Relaxed surfaces of Y4HgSe2 (Cmcm)

Miller indices refer to the conventional cell with roughly a = 4.1 Å, b = 13.2 Å, c = 14.0 Å. A slab's termination, or an adsorbate's site, needn't be the most stable one. Unless it was free, the lattice is the bulk crystal's, which may come from another functional.

A (130) slab (8 Hg, 16 Se and 32 Y atoms), relaxed in r2SCAN+rVV10:
56
Lattice="8.9326 0 0 0 13.9165 0 0 0 26.1538" pbc="T T F"
Hg 8.477 10.437 7.794
Se 3.398 7.729 8.047
Y 2.57 10.437 8.004
Se 3.398 13.146 8.047
Y 6.091 8.615 8.283
Y 6.091 12.26 8.283
Se 7.033 0.969 8.622
Se 7.033 5.989 8.622
Y 0.764 6.97 8.777
Y 0.764 13.904 8.777
Y 4.313 1.629 9.303
Y 4.313 5.329 9.303
Hg 1.887 3.479 9.506
Y 7.761 3.479 9.769
Hg 5.924 10.437 10.637
Y 0.102 10.437 10.666
Y 3.42 8.649 10.971
Y 3.42 12.226 10.971
Se 0.712 7.78 11.398
Se 0.712 13.095 11.398
Y 6.916 6.972 11.463
Y 6.916 13.903 11.463
Se 4.265 0.811 11.972
Se 4.265 6.147 11.972
Y 1.592 1.744 12.079
Y 1.592 5.214 12.079
Y 5.022 3.479 12.487
Hg 8.058 3.479 12.718
Hg 3.091 10.437 13.436
Y 6.127 10.437 13.666
Y 0.624 8.703 14.075
Y 0.624 12.172 14.075
Se 6.884 7.77 14.182
Se 6.884 13.105 14.182
Y 4.233 0.014 14.691
Y 4.233 6.944 14.691
Se 1.505 0.821 14.755
Se 1.505 6.137 14.755
Y 7.729 1.69 15.183
Y 7.729 5.268 15.183
Y 2.115 3.479 15.488
Hg 5.225 3.479 15.517
Y 3.389 10.437 16.384
Hg 0.33 10.437 16.648
Y 6.836 8.588 16.851
Y 6.836 12.287 16.851
Y 1.452 0.012 17.377
Y 1.452 6.946 17.377
Se 4.116 7.927 17.532
Se 4.116 12.948 17.532
Y 5.058 1.657 17.871
Y 5.058 5.301 17.871
Se 7.751 0.77 18.107
Y 8.58 3.479 18.149
Se 7.751 6.188 18.107
Hg 2.672 3.479 18.36

A (023) slab (12 Hg, 24 Se and 48 Y atoms), relaxed in r2SCAN+rVV10:
84
Lattice="4.033 0 0 0 48.2673 0 0 0 26.6697" pbc="T T F"
Y 0 23.791 7.982
Y 2.016 47.785 7.958
Y 0 2.672 8.223
Y 2.016 26.95 8.16
Y 0 43.371 8.444
Y 2.016 30.945 8.849
Se 0 32.952 8.763
Se 2.016 8.674 8.945
Y 0 6.658 8.982
Se 0 21.273 9.197
Se 2.016 45.212 9.238
Hg 0 28.724 9.499
Se 0 36.802 9.493
Hg 2.016 4.425 9.58
Se 0 0.293 9.729
Se 2.016 24.594 9.726
Se 2.016 12.49 9.766
Y 2.016 34.717 9.807
Y 0 10.428 10.035
Y 2.016 38.823 9.966
Hg 0 41.036 10.245
Y 0 14.438 10.28
Hg 2.016 16.735 10.348
Y 0 19.005 10.913
Y 2.016 22.157 11.065
Y 0 46.166 11.111
Y 2.016 1.387 11.335
Y 0 25.754 11.275
Y 2.016 43.099 11.327
Y 0 32.285 11.732
Y 0 4.665 11.84
Y 2.016 29.057 11.755
Y 2.016 7.886 11.868
Y 0 36.277 12.407
Y 2.016 12.099 12.702
Se 2.016 38.304 12.689
Se 0 14.09 13.037
Se 2.016 26.579 13.095
Se 0 2.175 13.182
Hg 0 9.795 13.216
Hg 2.016 34.12 13.219
Y 2.016 16.109 13.335
Y 0 40.242 13.335
Hg 0 22.423 13.454
Se 0 30.043 13.488
Hg 2.016 46.364 13.45
Se 2.016 5.638 13.575
Se 0 18.128 13.632
Y 2.016 20.119 13.968
Se 2.016 42.181 13.981
Y 0 44.208 14.263
Y 2.016 24.331 14.802
Y 0 27.553 14.83
Y 2.016 3.16 14.914
Y 0 48.2 14.938
Y 2.016 30.831 15.335
Y 2.016 37.386 15.343
Y 0 6.463 15.395
Y 2.016 10.061 15.605
Y 0 34.319 15.559
Y 0 13.213 15.756
Hg 2.016 15.483 16.322
Y 0 17.779 16.389
Hg 0 39.448 16.425
Y 0 21.79 16.635
Y 2.016 41.662 16.704
Se 2.016 7.623 16.943
Se 2.016 19.727 16.904
Se 0 31.925 16.941
Y 2.016 45.767 16.863
Hg 2.016 27.793 17.09
Hg 0 3.494 17.171
Se 0 43.683 17.176
Se 2.016 35.273 17.432
Se 0 10.945 17.472
Se 2.016 23.543 17.725
Y 0 25.559 17.687
Y 2.016 1.273 17.82
Se 0 47.533 17.907
Y 0 37.114 18.225
Y 0 29.545 18.447
Y 2.016 5.267 18.509
Y 0 8.426 18.688
Y 2.016 32.7 18.711

A (012) slab (8 Hg, 16 Se and 32 Y atoms), relaxed in r2SCAN+rVV10:
56
Lattice="4.033 0 0 0 29.7457 0 0 0 27.6701" pbc="T T F"
Se 0 1.356 7.724
Se 0 15.322 8.774
Y 2.016 9.307 8.908
Y 0 6.022 9.045
Y 2.016 13.333 9.09
Se 0 19.208 9.072
Y 2.016 2.456 9.274
Y 2.016 21.188 9.372
Hg 0 23.445 9.352
Y 0 28.933 9.404
Y 2.016 17.21 9.622
Y 2.016 25.687 9.627
Hg 0 11.206 10.011
Se 2.016 7.126 10.695
Se 0 3.808 10.824
Hg 2.016 29.447 11.65
Y 0 14.959 11.773
Y 0 19.168 12.026
Se 2.016 21.179 12.146
Y 0 8.451 12.165
Y 2.016 11.805 12.212
Y 0 23.172 12.411
Se 2.016 25.201 12.436
Y 0 27.225 12.432
Y 2.016 5.001 12.49
Y 0 1.737 12.757
Hg 2.016 16.989 12.904
Se 0 13.004 13.813
Se 2.016 9.529 13.857
Hg 0 5.544 14.766
Y 2.016 20.796 14.913
Y 0 17.531 15.181
Y 2.016 25.053 15.238
Se 0 27.078 15.234
Y 2.016 29.107 15.259
Se 0 1.354 15.524
Y 0 10.728 15.458
Y 2.016 14.082 15.505
Y 2.016 3.364 15.644
Y 2.016 7.574 15.897
Hg 0 22.832 16.02
Se 2.016 18.725 16.846
Se 0 15.407 16.976
Hg 2.016 11.326 17.659
Y 0 5.323 18.049
Y 0 26.591 18.043
Y 0 1.345 18.298
Y 2.016 23.345 18.266
Hg 2.016 28.834 18.318
Y 0 20.077 18.396
Se 2.016 3.325 18.598
Y 0 9.2 18.58
Y 2.016 16.51 18.626
Y 0 13.226 18.763
Se 2.016 7.211 18.896
Se 2.016 21.177 19.946

A (131) slab (8 Hg, 16 Se and 32 Y atoms), relaxed in r2SCAN+rVV10 with the first 17 atoms held:
56
Lattice="8.9326 0 0 2.7312 14.2294 0 0 0 26.565" pbc="T T F"
Y 3.388 9.553 11.353
Se 9.635 10.384 11.805
Y 6.94 11.135 12.232
Se 4.246 11.887 12.659
Y 10.493 12.718 13.111
Y 9.589 5.515 13.526
Hg 3.149 7.317 13.454
Y 6.184 7.306 13.507
Se 6.903 4.571 13.6
Y 4.209 3.711 13.683
Y 7.762 1.908 13.84
Se 1.515 2.851 13.766
Y 2.234 0.116 13.86
Hg 5.269 0.105 13.912
Y 9.589 8.934 14.255
Se 6.903 9.765 14.707
Y 4.209 10.517 15.134
Se 3.406 5.782 7.539
Se 7.009 4.005 7.593
Hg 8.496 8.502 7.782
Y 6.103 6.627 7.907
Y 2.584 8.422 8.02
Y 9.666 4.928 8.06
Hg 1.794 1.589 8.218
Y 4.329 3.207 8.214
Y 7.763 1.428 8.349
Y 6.059 10.121 8.575
Se 3.385 11.04 8.655
Y 9.654 11.635 9.371
Se 7 12.507 9.601
Y 4.315 13.279 10.13
Y 3.424 6.098 10.597
Hg 5.895 7.939 10.575
Y 8.99 7.906 10.607
Y 6.941 4.279 10.678
Se 9.646 5.19 10.774
Y 5.002 0.69 10.889
Se 4.27 3.435 10.948
Y 1.569 2.532 10.957
Hg 8.071 0.685 11.113
Se 10.42 11.292 15.534
Y 7.726 12.054 16.086
Y 6.936 4.849 16.341
Y 3.446 6.724 16.291
Hg 9.323 6.739 16.446
Y 1.565 2.96 16.491
Y 5.098 1.398 16.59
Y 11.317 13.743 16.581
Se 4.197 4.035 16.736
Hg 5.37 13.971 16.785
Se 7.802 2.213 16.936
Y 6.862 8.431 17.108
Se 4.168 9.018 17.821
Y 10.368 9.767 17.812
Y 5.134 11.589 18.475
Se 7.797 10.619 18.66
